Relaxed structures from a DFT study of an O vacancy holding one H in amorphous In-Ga-Zn oxide (In:Ga:Zn = 1:4:1)

They can include metastable forms and reference structures, such as a clean host or a free molecule. Learned potentials proposed many of the starting structures, and made any amorphous part.

A periodic cell (Ga48HIn12O101Zn12, charge +1), relaxed in r2SCAN:
174
Lattice="12.8658 0 0 0 12.8658 0 0 0 12.8658" pbc="T T T"
O 4.679 6.339 0.045
O 10.306 1.545 0.092
O 12.509 3.536 0.406
Ga 9.716 6.682 0.379
O 7.447 1.92 0.512
In 6.565 7.161 0.535
Ga 8.776 0.598 0.566
O 1.711 6.874 0.613
Zn 7.968 10.006 0.608
Ga 7.998 3.831 0.71
Zn 4.538 4.518 0.683
O 4.206 0.512 0.776
O 11.491 6.977 0.831
Ga 4.147 11.326 0.773
O 9.633 4.745 0.912
O 0.188 9.258 0.931
O 2.262 11.662 1.095
Zn 12.112 5.206 1.221
Ga 5.698 1.599 1.256
Ga 11.539 2.231 1.308
O 6.778 5.218 1.397
O 6.451 9.033 1.429
In 2.031 0.912 1.466
O 12.806 1.006 1.867
O 3.086 4.541 1.955
O 9.285 9.979 2.026
O 5.347 3.134 2.22
Ga 1.931 5.935 2.159
O 9.087 6.915 2.218
O 9.304 0.289 2.336
Ga 12.539 9.559 2.607
O 4.4 10.756 2.556
O 11.823 11.322 2.63
O 6.382 0.519 2.679
Ga 9.992 11.492 2.715
O 10.91 3.036 2.837
O 8.026 3.362 2.81
O 0.354 5.3 2.796
Ga 9.571 8.435 3.039
Ga 5.65 9.433 3.001
O 2.498 2.112 3.093
Ga 6.484 4.504 3.108
In 9.511 4.938 3.085
Zn 2.529 10.909 3.051
O 2.871 7.211 3.164
Ga 3.822 3.402 3.295
Ga 12.819 12.705 3.302
O 1.222 9.68 3.569
In 8.15 1.433 3.716
O 11.24 8.811 3.676
O 1.736 12.598 3.658
O 5.672 7.743 3.817
O 4.881 4.852 4.052
Ga 4.275 6.547 4.149
O 6.482 10.711 4.123
Ga 5.702 12.401 4.077
O 7.561 5.51 4.332
O 8.34 8.648 4.449
Ga 11.294 2.267 4.465
Ga 1.998 8.255 4.509
O 9.468 11.467 4.51
Ga 2.866 1.004 4.596
O 10.639 5.661 4.593
O 11.766 0.453 4.659
O 4.385 2.171 4.706
O 0.386 7.457 4.777
In 12.77 5.418 4.856
Ga 7.227 7.246 5.005
Ga 8.043 10.384 5.012
O 4.078 12.379 4.996
O 9.59 2.092 5.163
O 3.333 9.375 5.227
O 6.872 0.54 5.28
O 12.505 3.281 5.34
H 6.889 3.183 5.374
Ga 11.996 8.719 5.479
Ga 10.917 11.905 5.626
O 3.392 6.893 5.733
Ga 5.816 2.057 5.844
O 12.147 10.593 5.777
O 1.762 4.839 5.916
Ga 3.508 11.008 6.145
O 1.977 1.549 6.184
Zn 7.668 4.562 6.152
Ga 1.126 3.208 6.423
Ga 10.201 6.054 6.384
O 8.425 6.728 6.54
O 6.115 7.636 6.457
O 10.6 8.078 6.51
Ga 4.412 8.347 6.555
O 1.78 11.535 6.607
O 8.06 10.639 6.804
O 11.971 5.804 6.917
Ga 9.723 2.539 7.007
O 9.409 4.342 6.961
O 0.463 8.637 6.989
Zn 8.023 12.708 7.029
O 4.804 10.131 7.111
O 10.167 12.575 7.121
Ga 2.699 5.938 7.247
Zn 9.104 8.894 7.267
Ga 0.511 10.398 7.441
Ga 1.909 0.302 7.538
O 5.13 2.247 7.497
O 6.41 5.057 7.523
O 8.215 1.706 7.623
O 11.234 2.022 7.935
Ga 7.114 6.799 7.922
Ga 12.704 7.163 7.904
O 3.501 4.462 8.077
O 3.808 7.527 8.11
O 6.404 12.55 8.179
O 3.54 12.572 8.248
O 0.927 3.28 8.274
Ga 5.3 3.947 8.434
In 6.418 10.463 8.386
Ga 11.449 12.859 8.427
O 7.621 8.663 8.512
O 1.414 6.421 8.562
O 12.032 10.954 8.571
O 0.493 0.387 8.666
Ga 5.044 0.867 8.823
O 1.895 10.017 8.938
Ga 12.08 3.254 9.001
Ga 2.509 3.475 9.275
O 11.669 7.718 9.344
Ga 7.958 1.678 9.432
Ga 2.978 8.549 9.362
O 11.139 4.719 9.553
O 7.844 6.395 9.59
Ga 3.102 11.328 9.575
O 3.478 1.987 9.662
O 6.335 2.523 9.683
O 4.314 9.939 9.86
O 9.261 2.803 10.074
O 10.933 0.1 10.203
O 5.126 4.763 10.167
In 8.964 4.812 10.245
In 11.919 9.726 10.283
O 8.144 0.222 10.511
Zn 1.645 6.126 10.528
Ga 11.516 6.271 10.473
O 6.913 10.427 10.48
O 5.208 0.124 10.603
In 8.223 8.351 10.569
O 9.836 9.814 10.607
O 12.481 2.34 10.659
In 0.399 0.233 10.795
Zn 4.911 6.506 10.826
O 3.117 7.37 10.781
Zn 9.54 11.684 10.829
O 1.955 4.187 10.885
O 2.407 12.183 11.04
Zn 10.539 1.811 11.067
Ga 6.021 3.535 11.195
O 0.634 8.746 11.312
Ga 6.744 12.124 11.281
O 9.908 6.358 11.368
O 6.054 8.032 11.36
Ga 5.258 9.714 11.459
In 3.669 1.165 11.583
O 0.043 6.062 11.594
O 12.61 11.36 11.618
O 7.553 4.312 11.829
Ga 0.758 3.231 11.877
O 1.675 1.623 12.337
O 4.906 2.828 12.476
In 1.393 10.42 12.455
O 3.574 9.661 12.63
O 5.677 11.185 12.601
O 8.412 8.031 12.703
O 8.35 11.819 12.682
Ga 0.145 7.64 12.786
Zn 3.266 7.728 12.79

A periodic cell (Ga48HIn12O101Zn12, charge +1), relaxed in HSE06:
174
Lattice="12.8658 0 0 0 12.8658 0 0 0 12.8658" pbc="T T T"
O 4.682 6.349 0.045
O 10.31 1.526 0.101
O 12.505 3.531 0.39
Ga 9.725 6.673 0.39
O 7.45 1.927 0.533
In 6.564 7.165 0.52
Ga 8.772 0.599 0.573
O 1.709 6.906 0.645
Zn 7.985 9.997 0.612
Ga 7.985 3.84 0.718
Zn 4.528 4.522 0.682
O 4.221 0.508 0.758
O 11.5 6.966 0.83
Ga 4.149 11.32 0.756
O 9.615 4.744 0.934
O 0.165 9.275 0.933
O 2.267 11.673 1.078
Zn 12.141 5.203 1.226
Ga 5.697 1.602 1.258
Ga 11.544 2.228 1.303
In 2.038 0.909 1.448
O 6.781 5.236 1.402
O 6.469 9.019 1.433
O 12.82 1.01 1.855
O 3.079 4.539 1.956
O 9.294 9.98 2.035
O 5.351 3.142 2.211
Ga 1.94 5.939 2.17
O 9.111 6.923 2.226
O 9.275 0.281 2.346
O 4.39 10.722 2.528
Ga 12.532 9.571 2.611
O 11.817 11.332 2.635
O 6.372 0.542 2.695
Ga 9.988 11.498 2.719
O 10.909 3.02 2.831
O 8.02 3.377 2.83
O 0.366 5.306 2.81
Ga 5.656 9.434 2.993
Zn 2.525 10.918 3.026
O 2.533 2.086 3.065
Ga 6.482 4.519 3.107
In 9.499 4.95 3.086
Ga 9.577 8.441 3.052
O 2.873 7.198 3.19
Ga 3.83 3.397 3.284
Ga 12.82 12.717 3.29
O 1.23 9.675 3.545
In 8.144 1.452 3.715
O 11.246 8.814 3.683
O 1.73 12.596 3.654
O 5.662 7.761 3.837
O 4.878 4.856 4.034
O 6.486 10.726 4.106
Ga 5.714 12.416 4.091
Ga 4.28 6.549 4.168
O 7.55 5.527 4.334
O 8.331 8.655 4.449
Ga 11.287 2.266 4.461
Ga 1.99 8.262 4.496
O 9.478 11.454 4.512
O 11.766 0.454 4.647
Ga 2.866 0.996 4.582
O 10.642 5.647 4.582
O 4.374 2.174 4.711
O 0.39 7.461 4.799
In 12.769 5.422 4.861
Ga 7.219 7.257 5.014
Ga 8.04 10.391 5.002
O 4.076 12.364 4.98
O 9.589 2.076 5.162
O 6.87 0.56 5.28
O 12.499 3.279 5.331
O 3.317 9.349 5.25
H 6.879 3.187 5.354
Ga 11.995 8.719 5.493
Ga 10.928 11.904 5.616
Ga 5.804 2.068 5.843
O 3.417 6.864 5.756
O 12.15 10.591 5.787
O 1.748 4.829 5.92
Ga 3.508 10.992 6.133
O 1.967 1.538 6.164
Zn 7.662 4.574 6.154
Ga 1.115 3.197 6.413
Ga 10.198 6.053 6.367
O 8.426 6.729 6.536
O 6.117 7.631 6.474
O 10.588 8.079 6.498
Ga 4.409 8.332 6.571
O 1.788 11.517 6.614
O 8.051 10.638 6.793
O 9.412 4.338 6.931
O 11.96 5.814 6.904
Ga 9.724 2.541 7.003
O 0.44 8.634 7.013
Zn 8.021 12.716 7.039
O 4.804 10.126 7.106
O 10.179 12.562 7.113
Ga 2.69 5.924 7.246
Zn 9.099 8.9 7.265
Ga 1.9 0.291 7.516
O 5.146 2.256 7.504
O 6.425 5.06 7.545
Ga 0.511 10.391 7.455
O 8.236 1.701 7.646
O 11.224 2.022 7.941
Ga 7.137 6.796 7.928
Ga 12.696 7.151 7.912
O 3.505 4.463 8.085
O 3.78 7.54 8.119
O 6.393 12.542 8.173
O 0.932 3.248 8.265
O 3.524 12.591 8.25
Ga 5.304 3.953 8.443
In 6.419 10.464 8.366
Ga 11.439 12.845 8.427
O 7.617 8.666 8.514
O 0.483 0.368 8.642
O 1.399 6.387 8.55
O 12.032 10.94 8.585
Ga 5.04 0.869 8.819
O 1.894 10.028 8.946
Ga 12.091 3.235 9.005
Ga 2.507 3.467 9.266
Ga 7.966 1.693 9.449
O 11.678 7.7 9.362
Ga 2.983 8.573 9.37
O 11.165 4.699 9.569
O 7.9 6.409 9.587
Ga 3.094 11.345 9.571
O 3.499 2.004 9.669
O 6.344 2.534 9.685
O 4.302 9.957 9.861
O 9.261 2.812 10.105
O 10.923 0.09 10.195
O 5.142 4.776 10.168
In 8.974 4.814 10.278
In 11.907 9.718 10.288
O 8.131 0.226 10.514
Zn 1.644 6.122 10.511
Ga 11.53 6.252 10.487
O 6.903 10.432 10.456
O 5.203 0.133 10.596
In 8.213 8.363 10.563
O 9.831 9.805 10.613
O 12.499 2.306 10.659
In 0.403 0.218 10.762
Zn 4.892 6.513 10.831
O 3.104 7.382 10.778
Zn 9.534 11.683 10.849
O 1.934 4.178 10.865
O 2.399 12.212 11.023
Zn 10.546 1.797 11.072
Ga 6.021 3.539 11.192
O 0.614 8.767 11.329
Ga 6.732 12.122 11.259
O 9.936 6.313 11.397
O 6.051 8.042 11.356
Ga 5.253 9.72 11.445
In 3.677 1.175 11.578
O 0.062 6.081 11.602
O 12.615 11.369 11.604
O 7.548 4.309 11.837
Ga 0.765 3.212 11.875
O 1.707 1.638 12.347
O 4.91 2.836 12.471
In 1.37 10.428 12.466
O 3.562 9.675 12.614
O 5.678 11.179 12.582
O 8.411 8.004 12.687
O 8.355 11.822 12.684
Ga 0.145 7.649 12.795
Zn 3.259 7.736 12.783

A periodic cell (Ga48HIn12O101Zn12, net moment 1 μB), relaxed in r2SCAN:
174
Lattice="12.8658 0 0 0 12.8658 0 0 0 12.8658" pbc="T T T"
O 10.236 1.533 0.088
O 4.72 6.303 0.111
O 12.494 3.488 0.437
Ga 9.757 6.768 0.405
Ga 8.616 0.675 0.619
Ga 8.202 3.984 0.599
Zn 4.364 4.463 0.583
O 1.751 6.857 0.629
In 6.586 7.203 0.569
Zn 8.052 10.032 0.597
O 4.125 0.511 0.79
O 11.522 7.045 0.847
Ga 4.125 11.335 0.786
O 9.826 4.818 0.932
O 0.244 9.254 0.984
Zn 12.107 5.216 1.125
O 2.227 11.64 1.12
Ga 5.746 1.523 1.167
Ga 11.464 2.192 1.309
O 7.03 5.282 1.417
In 2.006 0.893 1.479
O 7.992 2.437 1.531
O 6.533 9.065 1.464
O 12.771 1.013 1.899
O 3.049 4.53 1.978
O 5.361 3.134 2.13
O 9.332 9.943 2.055
Ga 1.894 5.931 2.193
O 9.126 6.917 2.282
O 9.251 0.266 2.363
Ga 12.524 9.549 2.645
O 4.37 10.763 2.563
O 6.346 0.599 2.712
O 11.811 11.305 2.659
Ga 9.965 11.504 2.705
O 0.287 5.327 2.782
O 10.813 2.971 2.865
Ga 6.444 4.465 2.959
Ga 5.668 9.515 2.991
O 2.507 2.106 3.089
In 9.652 4.939 3.066
Ga 9.568 8.447 3.119
Zn 2.51 10.905 3.059
O 2.82 7.188 3.226
Ga 3.851 3.377 3.268
Ga 12.812 12.687 3.312
In 8.162 1.678 3.603
O 1.207 9.69 3.613
O 11.258 8.765 3.736
O 1.733 12.601 3.664
O 5.603 7.832 3.811
O 7.955 3.942 3.87
O 4.948 4.899 3.969
O 6.484 10.783 4.145
Ga 5.736 12.493 4.126
Ga 4.275 6.568 4.16
Ga 11.302 2.233 4.498
Ga 1.981 8.28 4.55
O 8.32 8.695 4.5
O 9.505 11.427 4.525
Ga 2.863 1.007 4.601
O 10.67 5.664 4.634
O 11.81 0.436 4.705
O 4.369 2.209 4.718
In 12.79 5.421 4.879
O 0.393 7.455 4.858
Ga 7.148 7.304 4.97
Ga 8.038 10.432 5.043
O 4.087 12.404 5.031
O 9.616 2.041 5.202
O 6.89 0.659 5.275
O 12.531 3.278 5.317
O 3.292 9.371 5.325
H 6.672 3.33 5.598
Ga 11.95 8.68 5.558
Ga 10.922 11.896 5.641
O 3.465 6.855 5.782
O 12.117 10.55 5.836
Ga 5.773 2.076 5.907
O 1.768 4.842 5.956
O 1.967 1.542 6.192
Zn 7.701 4.464 6.244
Ga 3.521 11.04 6.207
O 8.309 6.461 6.314
Ga 1.129 3.201 6.438
Ga 10.185 6.027 6.408
O 6.137 7.721 6.487
O 10.481 8.051 6.557
Ga 4.406 8.366 6.61
O 1.751 11.52 6.603
O 8.067 10.711 6.839
O 11.959 5.806 6.939
Ga 9.741 2.497 7.03
Zn 7.984 12.764 6.985
O 9.448 4.315 7.083
O 0.386 8.606 7.076
O 10.171 12.567 7.138
O 4.813 10.148 7.165
Ga 2.712 5.944 7.292
Zn 9.177 9.102 7.384
Ga 1.872 0.283 7.54
O 5.039 2.265 7.543
Ga 0.52 10.376 7.478
O 8.192 1.732 7.623
O 6.395 5.074 7.574
O 11.255 1.989 7.944
Ga 7.148 6.814 7.864
Ga 12.704 7.105 7.984
O 3.774 7.53 8.144
O 6.327 12.583 8.076
O 3.49 4.482 8.161
O 3.504 12.552 8.225
O 0.923 3.262 8.289
Ga 5.284 3.954 8.465
O 7.639 8.689 8.493
In 6.426 10.534 8.46
Ga 11.438 12.817 8.452
O 1.411 6.371 8.62
O 12.027 10.919 8.599
O 0.476 0.36 8.685
Ga 5.009 0.855 8.834
Ga 12.081 3.211 9.025
O 1.915 10.015 8.955
Ga 2.486 3.453 9.312
Ga 7.958 1.604 9.434
O 11.675 7.664 9.418
Ga 2.982 8.547 9.426
O 7.968 6.42 9.499
O 11.174 4.695 9.581
Ga 3.146 11.335 9.603
O 3.428 1.953 9.692
O 6.315 2.42 9.708
O 4.313 9.91 9.902
O 9.267 2.75 10.046
In 9.002 4.777 10.131
O 10.955 0.057 10.233
O 5.205 4.739 10.213
O 8.125 0.047 10.325
In 11.927 9.691 10.308
O 9.845 9.765 10.527
O 6.91 10.449 10.547
O 5.091 12.84 10.541
Zn 1.647 6.099 10.587
Ga 11.512 6.229 10.556
In 8.212 8.372 10.56
O 12.465 2.309 10.675
In 0.363 0.184 10.814
O 3.137 7.327 10.821
O 1.942 4.156 10.934
Zn 4.933 6.477 10.864
Zn 9.537 11.639 10.913
Zn 10.514 1.753 11.081
O 2.366 12.135 11.059
Ga 6.043 3.436 11.212
O 0.668 8.718 11.328
O 9.895 6.266 11.42
O 6.066 8.013 11.391
Ga 5.316 9.746 11.475
Ga 6.733 12.284 11.454
In 3.648 1.101 11.592
O 12.591 11.304 11.65
O 0.046 6.025 11.674
O 7.619 4.202 11.766
Ga 0.736 3.177 11.902
O 1.641 1.572 12.343
O 4.835 2.837 12.448
In 1.412 10.409 12.462
O 6.9 0.925 12.681
O 8.443 8.042 12.705
O 3.573 9.649 12.652
O 5.674 11.168 12.661
O 8.573 11.748 12.696
Ga 0.19 7.657 12.823
Zn 3.309 7.726 12.823

A periodic cell (Ga48HIn12O101Zn12, net moment 1 μB), relaxed in HSE06:
174
Lattice="12.8658 0 0 0 12.8658 0 0 0 12.8658" pbc="T T T"
O 10.244 1.51 0.093
O 4.723 6.317 0.11
O 12.485 3.488 0.418
Ga 9.764 6.756 0.419
Ga 8.617 0.666 0.62
Ga 8.19 3.989 0.613
Zn 4.367 4.468 0.583
In 6.584 7.208 0.556
Zn 8.066 10.02 0.607
O 1.748 6.891 0.663
O 4.127 0.502 0.774
O 11.53 7.03 0.846
Ga 4.12 11.325 0.768
O 9.81 4.815 0.957
O 0.21 9.271 0.978
Zn 12.125 5.21 1.145
O 2.223 11.65 1.106
Ga 5.742 1.515 1.167
Ga 11.468 2.192 1.302
O 7.022 5.298 1.418
In 2.011 0.891 1.46
O 7.999 2.429 1.515
O 6.54 9.05 1.47
O 12.783 1.018 1.886
O 3.044 4.522 1.971
O 5.37 3.136 2.121
O 9.333 9.939 2.072
Ga 1.906 5.929 2.201
O 9.149 6.919 2.291
O 9.226 0.255 2.369
O 4.359 10.73 2.535
Ga 12.514 9.561 2.644
O 6.336 0.62 2.728
O 11.804 11.316 2.663
Ga 9.96 11.505 2.711
O 0.305 5.325 2.797
O 10.825 2.97 2.858
Ga 6.445 4.475 2.958
Ga 5.67 9.516 2.987
Zn 2.504 10.917 3.035
O 2.542 2.077 3.061
In 9.643 4.942 3.075
Ga 9.57 8.445 3.136
Ga 3.861 3.37 3.252
O 2.821 7.166 3.255
Ga 12.812 12.699 3.298
In 8.159 1.687 3.585
O 1.214 9.682 3.583
O 11.262 8.771 3.74
O 1.724 12.601 3.664
O 7.959 3.917 3.83
O 5.584 7.861 3.839
O 4.941 4.9 3.944
O 6.489 10.798 4.127
Ga 5.746 12.508 4.141
Ga 4.288 6.569 4.179
Ga 11.297 2.235 4.489
Ga 1.97 8.284 4.531
O 8.311 8.69 4.507
O 9.51 11.412 4.527
Ga 2.865 1.001 4.59
O 10.675 5.658 4.626
O 11.806 0.438 4.688
O 4.356 2.217 4.724
In 12.79 5.426 4.885
O 0.396 7.459 4.874
Ga 7.147 7.286 4.982
Ga 8.033 10.429 5.032
O 4.084 12.389 5.013
O 9.614 2.028 5.188
O 6.88 0.685 5.28
O 12.524 3.277 5.313
O 3.276 9.338 5.345
H 6.662 3.362 5.57
Ga 11.951 8.685 5.566
Ga 10.93 11.896 5.629
O 3.506 6.817 5.809
O 12.124 10.555 5.839
Ga 5.765 2.102 5.903
O 1.752 4.834 5.961
O 1.96 1.534 6.176
Ga 3.521 11.015 6.185
Zn 7.695 4.472 6.29
Ga 1.118 3.193 6.431
Ga 10.187 6.025 6.397
O 8.326 6.472 6.352
O 6.148 7.712 6.509
O 10.481 8.058 6.547
Ga 4.413 8.346 6.62
O 1.766 11.504 6.612
O 8.056 10.71 6.825
O 11.953 5.818 6.931
Ga 9.746 2.487 7.016
O 9.464 4.3 7.044
Zn 7.97 12.772 6.988
O 0.372 8.608 7.089
O 10.185 12.559 7.126
O 4.815 10.141 7.152
Ga 2.707 5.931 7.291
Zn 9.168 9.1 7.373
Ga 1.871 0.275 7.521
Ga 0.52 10.372 7.487
O 8.212 1.728 7.64
O 5.061 2.275 7.55
O 6.409 5.08 7.62
Ga 7.17 6.818 7.885
O 11.246 1.987 7.95
Ga 12.699 7.104 7.985
O 6.32 12.577 8.081
O 3.491 4.481 8.168
O 3.754 7.542 8.15
O 3.493 12.572 8.238
O 0.922 3.238 8.281
In 6.424 10.534 8.442
Ga 11.432 12.806 8.448
Ga 5.282 3.958 8.483
O 7.641 8.695 8.502
O 1.401 6.353 8.604
O 12.029 10.909 8.609
O 0.471 0.342 8.661
Ga 5.009 0.859 8.834
Ga 12.082 3.2 9.027
O 1.912 10.023 8.964
Ga 2.481 3.446 9.303
Ga 7.966 1.621 9.447
O 11.686 7.654 9.43
Ga 2.986 8.567 9.428
O 8.006 6.434 9.517
O 11.188 4.684 9.594
Ga 3.132 11.348 9.6
O 3.449 1.974 9.699
O 6.325 2.436 9.711
O 4.302 9.93 9.898
O 9.264 2.766 10.074
O 10.95 0.051 10.222
O 5.204 4.747 10.224
In 9.012 4.786 10.176
O 8.121 0.064 10.34
In 11.918 9.688 10.311
O 9.845 9.757 10.541
O 6.902 10.459 10.524
O 5.093 12.86 10.544
Zn 1.646 6.098 10.566
Ga 11.527 6.218 10.564
In 8.206 8.388 10.559
O 12.477 2.283 10.671
In 0.364 0.175 10.782
O 3.126 7.34 10.816
O 1.919 4.151 10.913
Zn 4.919 6.487 10.869
Zn 9.529 11.638 10.921
O 2.357 12.162 11.046
Zn 10.516 1.741 11.084
Ga 6.043 3.444 11.212
O 0.646 8.737 11.343
O 9.926 6.231 11.449
O 6.064 8.028 11.388
Ga 6.723 12.291 11.449
Ga 5.316 9.756 11.454
In 3.652 1.112 11.587
O 12.597 11.315 11.631
O 0.065 6.046 11.675
O 7.613 4.205 11.78
Ga 0.737 3.164 11.897
O 1.663 1.587 12.348
O 4.842 2.84 12.446
In 1.387 10.417 12.471
O 3.548 9.666 12.634
O 5.668 11.159 12.644
O 6.897 0.902 12.7
O 8.441 8.014 12.695
O 8.579 11.739 12.703
Ga 0.188 7.663 12.83
Zn 3.299 7.737 12.812

A periodic cell (Ga48HIn12O101Zn12, charge -1), relaxed in r2SCAN:
174
Lattice="12.8658 0 0 0 12.8658 0 0 0 12.8658" pbc="T T T"
O 10.297 1.412 0.086
O 4.712 6.278 0.068
O 12.479 3.474 0.403
Ga 9.732 6.745 0.434
Ga 8.61 0.686 0.633
O 1.73 6.832 0.606
In 6.545 7.209 0.565
Zn 8.018 10.033 0.631
O 4.094 0.45 0.728
Zn 4.49 4.43 0.668
Ga 7.984 4.043 0.787
O 11.519 7.007 0.824
Ga 4.092 11.309 0.769
O 9.707 4.809 0.904
O 0.219 9.238 0.975
Zn 12.149 5.208 1.072
O 2.189 11.623 1.126
Ga 5.684 1.447 1.172
Ga 11.479 2.155 1.288
In 2.034 0.897 1.474
O 8.085 2.396 1.518
O 6.509 9.056 1.5
O 6.931 5.389 1.601
O 12.806 1.019 1.911
O 5.355 3.081 1.932
O 3.08 4.548 1.999
O 9.318 9.933 2.071
Ga 1.895 5.902 2.177
O 9.197 6.899 2.312
O 9.232 0.251 2.385
Ga 12.52 9.555 2.638
O 4.351 10.783 2.554
O 11.807 11.312 2.648
O 6.331 0.571 2.716
Ga 9.954 11.5 2.716
O 10.88 2.96 2.848
O 0.274 5.313 2.764
In 9.796 4.897 3.042
Ga 5.623 9.528 3.014
O 2.627 2.099 3.052
Ga 9.562 8.442 3.146
Zn 2.509 10.921 3.085
Ga 4.037 3.373 3.199
O 2.763 7.2 3.207
Ga 12.834 12.675 3.309
Ga 6.795 5.275 3.49
In 8.118 1.74 3.567
O 1.196 9.702 3.614
O 11.257 8.784 3.738
O 1.751 12.624 3.677
O 8.077 3.945 3.831
O 4.977 4.922 3.939
O 5.439 7.948 3.91
Ga 4.216 6.557 4.123
O 6.484 10.787 4.149
Ga 5.752 12.5 4.156
Ga 11.312 2.205 4.487
O 8.298 8.648 4.518
O 9.509 11.372 4.536
Ga 2.917 1.042 4.588
O 10.71 5.695 4.641
Ga 1.978 8.294 4.562
O 11.827 0.416 4.705
O 4.448 2.217 4.7
In 12.81 5.425 4.872
O 0.39 7.46 4.854
Ga 7.153 7.194 4.951
Ga 8.022 10.39 5.046
O 4.102 12.415 5.051
O 9.628 1.983 5.179
O 6.926 0.668 5.277
O 12.53 3.267 5.309
O 3.25 9.402 5.368
Ga 11.966 8.695 5.546
H 6.77 3.337 5.584
Ga 10.917 11.887 5.634
O 3.426 6.875 5.758
O 12.13 10.562 5.835
Ga 5.833 2.105 5.896
O 1.762 4.85 5.948
O 2.011 1.567 6.192
Zn 7.765 4.471 6.305
Ga 3.532 11.064 6.253
Ga 1.131 3.206 6.423
Ga 10.221 6.02 6.424
O 8.383 6.488 6.439
O 6.167 7.676 6.482
O 10.528 8.056 6.556
Ga 4.444 8.36 6.553
O 1.744 11.549 6.602
O 8.076 10.684 6.84
Ga 9.753 2.452 6.994
O 9.527 4.269 7.023
O 11.988 5.796 6.965
Zn 8.002 12.759 6.978
O 0.41 8.622 7.064
O 4.863 10.134 7.131
O 10.172 12.569 7.13
Ga 2.719 5.959 7.276
Zn 9.159 9.037 7.345
Ga 1.894 0.306 7.544
O 5.068 2.261 7.524
Ga 0.531 10.392 7.47
O 6.408 5.063 7.561
O 8.21 1.73 7.651
Ga 7.157 6.807 7.895
O 11.234 1.972 7.974
Ga 12.717 7.131 7.971
O 3.475 4.464 8.118
O 3.821 7.523 8.112
O 6.348 12.571 8.061
O 3.534 12.503 8.174
O 0.886 3.287 8.266
Ga 5.276 3.955 8.433
O 7.661 8.67 8.515
In 6.45 10.519 8.453
Ga 11.438 12.819 8.451
O 1.437 6.419 8.611
O 12.037 10.924 8.6
O 0.485 0.365 8.679
Ga 5.023 0.837 8.803
O 1.933 10.007 8.932
Ga 12.05 3.233 9.017
Ga 2.467 3.436 9.27
O 11.669 7.669 9.401
Ga 2.994 8.526 9.382
Ga 7.946 1.609 9.458
O 3.342 1.883 9.59
O 11.104 4.68 9.604
O 7.894 6.398 9.574
Ga 3.162 11.323 9.592
O 6.294 2.41 9.71
O 4.321 9.893 9.88
O 10.942 0.05 10.228
O 9.186 2.767 10.179
O 5.199 4.75 10.153
O 8.114 0.042 10.332
In 8.922 4.784 10.306
In 11.914 9.692 10.304
Ga 11.489 6.227 10.527
O 6.911 10.446 10.541
O 5.074 12.819 10.509
Zn 1.647 6.09 10.575
In 8.213 8.365 10.588
O 9.842 9.762 10.57
O 12.443 2.31 10.653
In 0.357 0.181 10.808
O 3.134 7.323 10.794
O 1.915 4.142 10.884
Zn 4.935 6.467 10.851
Zn 9.525 11.639 10.937
O 2.359 12.117 11.035
Zn 10.51 1.748 11.088
Ga 5.972 3.44 11.201
O 0.65 8.713 11.32
O 9.886 6.321 11.422
O 6.057 8.017 11.39
In 3.62 1.103 11.536
Ga 5.311 9.74 11.456
Ga 6.721 12.28 11.464
O 0.031 6.016 11.639
O 12.583 11.301 11.643
Ga 0.73 3.16 11.872
O 7.462 4.27 11.906
O 1.606 1.544 12.316
O 4.669 2.838 12.299
In 1.395 10.398 12.462
O 3.547 9.631 12.641
O 6.867 0.92 12.689
O 8.419 8.031 12.738
O 5.656 11.146 12.651
O 8.534 11.743 12.706
Ga 0.176 7.646 12.807
Zn 3.295 7.694 12.799
